Relaxed structures from a DFT study of Co on Al's site in AlAs (F-43m)

They can include metastable forms and reference structures, such as a clean host or a free molecule. Learned potentials proposed many of the starting structures, and made any amorphous part.

The perfect supercell (256 Al and 256 As atoms), relaxed in HSE06:
512
Lattice="0 0 22.7146 0 22.7148 0 -22.7148 0 0" pbc="T T T"
Al -17.036 0 0
Al -11.357 0 0
Al -5.679 0 0
Al 0 0 0
Al -19.875 2.839 0
Al -14.197 2.839 0
Al -8.518 2.839 0
Al -2.839 2.839 0
Al -17.036 5.679 0
Al -11.357 5.679 0
Al -5.679 5.679 0
Al 0 5.679 0
Al -19.875 8.518 0
Al -14.197 8.518 0
Al -8.518 8.518 0
Al -2.839 8.518 0
Al -17.036 11.357 0
Al -11.357 11.357 0
Al -5.679 11.357 0
Al 0 11.357 0
Al -19.875 14.197 0
Al -14.197 14.197 0
Al -8.518 14.197 0
Al -2.839 14.197 0
Al -17.036 17.036 0
Al -11.357 17.036 0
Al -5.679 17.036 0
Al 0 17.036 0
Al -19.875 19.875 0
Al -14.197 19.875 0
Al -8.518 19.875 0
Al -2.839 19.875 0
As -21.295 1.42 1.42
As -15.616 1.42 1.42
As -9.938 1.42 1.42
As -4.259 1.42 1.42
As -18.456 4.259 1.42
As -12.777 4.259 1.42
As -7.098 4.259 1.42
As -1.42 4.259 1.42
As -21.295 7.098 1.42
As -15.616 7.098 1.42
As -9.938 7.098 1.42
As -4.259 7.098 1.42
As -18.456 9.938 1.42
As -12.777 9.938 1.42
As -7.098 9.938 1.42
As -1.42 9.938 1.42
As -21.295 12.777 1.42
As -15.616 12.777 1.42
As -9.938 12.777 1.42
As -4.259 12.777 1.42
As -18.456 15.616 1.42
As -12.777 15.616 1.42
As -7.098 15.616 1.42
As -1.42 15.616 1.42
As -21.295 18.456 1.42
As -15.616 18.456 1.42
As -9.938 18.456 1.42
As -4.259 18.456 1.42
As -18.456 21.295 1.42
As -12.777 21.295 1.42
As -7.098 21.295 1.42
As -1.42 21.295 1.42
Al -19.875 0 2.839
Al -14.197 0 2.839
Al -8.518 0 2.839
Al -2.839 0 2.839
Al -17.036 2.839 2.839
Al -11.357 2.839 2.839
Al -5.679 2.839 2.839
Al 0 2.839 2.839
Al -19.875 5.679 2.839
Al -14.197 5.679 2.839
Al -8.518 5.679 2.839
Al -2.839 5.679 2.839
Al -17.036 8.518 2.839
Al -11.357 8.518 2.839
Al -5.679 8.518 2.839
Al 0 8.518 2.839
Al -19.875 11.357 2.839
Al -14.197 11.357 2.839
Al -8.518 11.357 2.839
Al -2.839 11.357 2.839
Al -17.036 14.197 2.839
Al -11.357 14.197 2.839
Al -5.679 14.197 2.839
Al 0 14.197 2.839
Al -19.875 17.036 2.839
Al -14.197 17.036 2.839
Al -8.518 17.036 2.839
Al -2.839 17.036 2.839
Al -17.036 19.875 2.839
Al -11.357 19.875 2.839
Al -5.679 19.875 2.839
Al 0 19.875 2.839
As -18.456 1.42 4.259
As -12.777 1.42 4.259
As -7.098 1.42 4.259
As -1.42 1.42 4.259
As -21.295 4.259 4.259
As -15.616 4.259 4.259
As -9.938 4.259 4.259
As -4.259 4.259 4.259
As -18.456 7.098 4.259
As -12.777 7.098 4.259
As -7.098 7.098 4.259
As -1.42 7.098 4.259
As -21.295 9.938 4.259
As -15.616 9.938 4.259
As -9.938 9.938 4.259
As -4.259 9.938 4.259
As -18.456 12.777 4.259
As -12.777 12.777 4.259
As -7.098 12.777 4.259
As -1.42 12.777 4.259
As -21.295 15.616 4.259
As -15.616 15.616 4.259
As -9.938 15.616 4.259
As -4.259 15.616 4.259
As -18.456 18.456 4.259
As -12.777 18.456 4.259
As -7.098 18.456 4.259
As -1.42 18.456 4.259
As -21.295 21.295 4.259
As -15.616 21.295 4.259
As -9.938 21.295 4.259
As -4.259 21.295 4.259
Al -17.036 0 5.679
Al -11.357 0 5.679
Al -5.679 0 5.679
Al 0 0 5.679
Al -19.875 2.839 5.679
Al -14.197 2.839 5.679
Al -8.518 2.839 5.679
Al -2.839 2.839 5.679
Al -17.036 5.679 5.679
Al -11.357 5.679 5.679
Al -5.679 5.679 5.679
Al 0 5.679 5.679
Al -19.875 8.518 5.679
Al -14.197 8.518 5.679
Al -8.518 8.518 5.679
Al -2.839 8.518 5.679
Al -17.036 11.357 5.679
Al -11.357 11.357 5.679
Al -5.679 11.357 5.679
Al 0 11.357 5.679
Al -19.875 14.197 5.679
Al -14.197 14.197 5.679
Al -8.518 14.197 5.679
Al -2.839 14.197 5.679
Al -17.036 17.036 5.679
Al -11.357 17.036 5.679
Al -5.679 17.036 5.679
Al 0 17.036 5.679
Al -19.875 19.875 5.679
Al -14.197 19.875 5.679
Al -8.518 19.875 5.679
Al -2.839 19.875 5.679
As -21.295 1.42 7.098
As -15.616 1.42 7.098
As -9.938 1.42 7.098
As -4.259 1.42 7.098
As -18.456 4.259 7.098
As -12.777 4.259 7.098
As -7.098 4.259 7.098
As -1.42 4.259 7.098
As -21.295 7.098 7.098
As -15.616 7.098 7.098
As -9.938 7.098 7.098
As -4.259 7.098 7.098
As -18.456 9.938 7.098
As -12.777 9.938 7.098
As -7.098 9.938 7.098
As -1.42 9.938 7.098
As -21.295 12.777 7.098
As -15.616 12.777 7.098
As -9.938 12.777 7.098
As -4.259 12.777 7.098
As -18.456 15.616 7.098
As -12.777 15.616 7.098
As -7.098 15.616 7.098
As -1.42 15.616 7.098
As -21.295 18.456 7.098
As -15.616 18.456 7.098
As -9.938 18.456 7.098
As -4.259 18.456 7.098
As -18.456 21.295 7.098
As -12.777 21.295 7.098
As -7.098 21.295 7.098
As -1.42 21.295 7.098
Al -19.875 0 8.518
Al -14.197 0 8.518
Al -8.518 0 8.518
Al -2.839 0 8.518
Al -17.036 2.839 8.518
Al -11.357 2.839 8.518
Al -5.679 2.839 8.518
Al 0 2.839 8.518
Al -19.875 5.679 8.518
Al -14.197 5.679 8.518
Al -8.518 5.679 8.518
Al -2.839 5.679 8.518
Al -17.036 8.518 8.518
Al -11.357 8.518 8.518
Al -5.679 8.518 8.518
Al 0 8.518 8.518
Al -19.875 11.357 8.518
Al -14.197 11.357 8.518
Al -8.518 11.357 8.518
Al -2.839 11.357 8.518
Al -17.036 14.197 8.518
Al -11.357 14.197 8.518
Al -5.679 14.197 8.518
Al 0 14.197 8.518
Al -19.875 17.036 8.518
Al -14.197 17.036 8.518
Al -8.518 17.036 8.518
Al -2.839 17.036 8.518
Al -17.036 19.875 8.518
Al -11.357 19.875 8.518
Al -5.679 19.875 8.518
Al 0 19.875 8.518
As -18.456 1.42 9.938
As -12.777 1.42 9.938
As -7.098 1.42 9.938
As -1.42 1.42 9.938
As -21.295 4.259 9.938
As -15.616 4.259 9.938
As -9.938 4.259 9.938
As -4.259 4.259 9.938
As -18.456 7.098 9.938
As -12.777 7.098 9.938
As -7.098 7.098 9.938
As -1.42 7.098 9.938
As -21.295 9.938 9.938
As -15.616 9.938 9.938
As -9.938 9.938 9.938
As -4.259 9.938 9.938
As -18.456 12.777 9.938
As -12.777 12.777 9.938
As -7.098 12.777 9.938
As -1.42 12.777 9.938
As -21.295 15.616 9.938
As -15.616 15.616 9.938
As -9.938 15.616 9.938
As -4.259 15.616 9.938
As -18.456 18.456 9.938
As -12.777 18.456 9.938
As -7.098 18.456 9.938
As -1.42 18.456 9.938
As -21.295 21.295 9.938
As -15.616 21.295 9.938
As -9.938 21.295 9.938
As -4.259 21.295 9.938
Al -17.036 0 11.357
Al -11.357 0 11.357
Al -5.679 0 11.357
Al 0 0 11.357
Al -19.875 2.839 11.357
Al -14.197 2.839 11.357
Al -8.518 2.839 11.357
Al -2.839 2.839 11.357
Al -17.036 5.679 11.357
Al -11.357 5.679 11.357
Al -5.679 5.679 11.357
Al 0 5.679 11.357
Al -19.875 8.518 11.357
Al -14.197 8.518 11.357
Al -8.518 8.518 11.357
Al -2.839 8.518 11.357
Al -17.036 11.357 11.357
Al -11.357 11.357 11.357
Al -5.679 11.357 11.357
Al 0 11.357 11.357
Al -19.875 14.197 11.357
Al -14.197 14.197 11.357
Al -8.518 14.197 11.357
Al -2.839 14.197 11.357
Al -17.036 17.036 11.357
Al -11.357 17.036 11.357
Al -5.679 17.036 11.357
Al 0 17.036 11.357
Al -19.875 19.875 11.357
Al -14.197 19.875 11.357
Al -8.518 19.875 11.357
Al -2.839 19.875 11.357
As -21.295 1.42 12.777
As -15.616 1.42 12.777
As -9.938 1.42 12.777
As -4.259 1.42 12.777
As -18.456 4.259 12.777
As -12.777 4.259 12.777
As -7.098 4.259 12.777
As -1.42 4.259 12.777
As -21.295 7.098 12.777
As -15.616 7.098 12.777
As -9.938 7.098 12.777
As -4.259 7.098 12.777
As -18.456 9.938 12.777
As -12.777 9.938 12.777
As -7.098 9.938 12.777
As -1.42 9.938 12.777
As -21.295 12.777 12.777
As -15.616 12.777 12.777
As -9.938 12.777 12.777
As -4.259 12.777 12.777
As -18.456 15.616 12.777
As -12.777 15.616 12.777
As -7.098 15.616 12.777
As -1.42 15.616 12.777
As -21.295 18.456 12.777
As -15.616 18.456 12.777
As -9.938 18.456 12.777
As -4.259 18.456 12.777
As -18.456 21.295 12.777
As -12.777 21.295 12.777
As -7.098 21.295 12.777
As -1.42 21.295 12.777
Al -19.875 0 14.197
Al -14.197 0 14.197
Al -8.518 0 14.197
Al -2.839 0 14.197
Al -17.036 2.839 14.197
Al -11.357 2.839 14.197
Al -5.679 2.839 14.197
Al 0 2.839 14.197
Al -19.875 5.679 14.197
Al -14.197 5.679 14.197
Al -8.518 5.679 14.197
Al -2.839 5.679 14.197
Al -17.036 8.518 14.197
Al -11.357 8.518 14.197
Al -5.679 8.518 14.197
Al 0 8.518 14.197
Al -19.875 11.357 14.197
Al -14.197 11.357 14.197
Al -8.518 11.357 14.197
Al -2.839 11.357 14.197
Al -17.036 14.197 14.197
Al -11.357 14.197 14.197
Al -5.679 14.197 14.197
Al 0 14.197 14.197
Al -19.875 17.036 14.197
Al -14.197 17.036 14.197
Al -8.518 17.036 14.197
Al -2.839 17.036 14.197
Al -17.036 19.875 14.197
Al -11.357 19.875 14.197
Al -5.679 19.875 14.197
Al 0 19.875 14.197
As -18.456 1.42 15.616
As -12.777 1.42 15.616
As -7.098 1.42 15.616
As -1.42 1.42 15.616
As -21.295 4.259 15.616
As -15.616 4.259 15.616
As -9.938 4.259 15.616
As -4.259 4.259 15.616
As -18.456 7.098 15.616
As -12.777 7.098 15.616
As -7.098 7.098 15.616
As -1.42 7.098 15.616
As -21.295 9.938 15.616
As -15.616 9.938 15.616
As -9.938 9.938 15.616
As -4.259 9.938 15.616
As -18.456 12.777 15.616
As -12.777 12.777 15.616
As -7.098 12.777 15.616
As -1.42 12.777 15.616
As -21.295 15.616 15.616
As -15.616 15.616 15.616
As -9.938 15.616 15.616
As -4.259 15.616 15.616
As -18.456 18.456 15.616
As -12.777 18.456 15.616
As -7.098 18.456 15.616
As -1.42 18.456 15.616
As -21.295 21.295 15.616
As -15.616 21.295 15.616
As -9.938 21.295 15.616
As -4.259 21.295 15.616
Al -17.036 0 17.036
Al -11.357 0 17.036
Al -5.679 0 17.036
Al 0 0 17.036
Al -19.875 2.839 17.036
Al -14.197 2.839 17.036
Al -8.518 2.839 17.036
Al -2.839 2.839 17.036
Al -17.036 5.679 17.036
Al -11.357 5.679 17.036
Al -5.679 5.679 17.036
Al 0 5.679 17.036
Al -19.875 8.518 17.036
Al -14.197 8.518 17.036
Al -8.518 8.518 17.036
Al -2.839 8.518 17.036
Al -17.036 11.357 17.036
Al -11.357 11.357 17.036
Al -5.679 11.357 17.036
Al 0 11.357 17.036
Al -19.875 14.197 17.036
Al -14.197 14.197 17.036
Al -8.518 14.197 17.036
Al -2.839 14.197 17.036
Al -17.036 17.036 17.036
Al -11.357 17.036 17.036
Al -5.679 17.036 17.036
Al 0 17.036 17.036
Al -19.875 19.875 17.036
Al -14.197 19.875 17.036
Al -8.518 19.875 17.036
Al -2.839 19.875 17.036
As -21.295 1.42 18.456
As -15.616 1.42 18.456
As -9.938 1.42 18.456
As -4.259 1.42 18.456
As -18.456 4.259 18.456
As -12.777 4.259 18.456
As -7.098 4.259 18.456
As -1.42 4.259 18.456
As -21.295 7.098 18.456
As -15.616 7.098 18.456
As -9.938 7.098 18.456
As -4.259 7.098 18.456
As -18.456 9.938 18.456
As -12.777 9.938 18.456
As -7.098 9.938 18.456
As -1.42 9.938 18.456
As -21.295 12.777 18.456
As -15.616 12.777 18.456
As -9.938 12.777 18.456
As -4.259 12.777 18.456
As -18.456 15.616 18.456
As -12.777 15.616 18.456
As -7.098 15.616 18.456
As -1.42 15.616 18.456
As -21.295 18.456 18.456
As -15.616 18.456 18.456
As -9.938 18.456 18.456
As -4.259 18.456 18.456
As -18.456 21.295 18.456
As -12.777 21.295 18.456
As -7.098 21.295 18.456
As -1.42 21.295 18.456
Al -19.875 0 19.875
Al -14.197 0 19.875
Al -8.518 0 19.875
Al -2.839 0 19.875
Al -17.036 2.839 19.875
Al -11.357 2.839 19.875
Al -5.679 2.839 19.875
Al 0 2.839 19.875
Al -19.875 5.679 19.875
Al -14.197 5.679 19.875
Al -8.518 5.679 19.875
Al -2.839 5.679 19.875
Al -17.036 8.518 19.875
Al -11.357 8.518 19.875
Al -5.679 8.518 19.875
Al 0 8.518 19.875
Al -19.875 11.357 19.875
Al -14.197 11.357 19.875
Al -8.518 11.357 19.875
Al -2.839 11.357 19.875
Al -17.036 14.197 19.875
Al -11.357 14.197 19.875
Al -5.679 14.197 19.875
Al 0 14.197 19.875
Al -19.875 17.036 19.875
Al -14.197 17.036 19.875
Al -8.518 17.036 19.875
Al -2.839 17.036 19.875
Al -17.036 19.875 19.875
Al -11.357 19.875 19.875
Al -5.679 19.875 19.875
Al 0 19.875 19.875
As -18.456 1.42 21.295
As -12.777 1.42 21.295
As -7.098 1.42 21.295
As -1.42 1.42 21.295
As -21.295 4.259 21.295
As -15.616 4.259 21.295
As -9.938 4.259 21.295
As -4.259 4.259 21.295
As -18.456 7.098 21.295
As -12.777 7.098 21.295
As -7.098 7.098 21.295
As -1.42 7.098 21.295
As -21.295 9.938 21.295
As -15.616 9.938 21.295
As -9.938 9.938 21.295
As -4.259 9.938 21.295
As -18.456 12.777 21.295
As -12.777 12.777 21.295
As -7.098 12.777 21.295
As -1.42 12.777 21.295
As -21.295 15.616 21.295
As -15.616 15.616 21.295
As -9.938 15.616 21.295
As -4.259 15.616 21.295
As -18.456 18.456 21.295
As -12.777 18.456 21.295
As -7.098 18.456 21.295
As -1.42 18.456 21.295
As -21.295 21.295 21.295
As -15.616 21.295 21.295
As -9.938 21.295 21.295
As -4.259 21.295 21.295
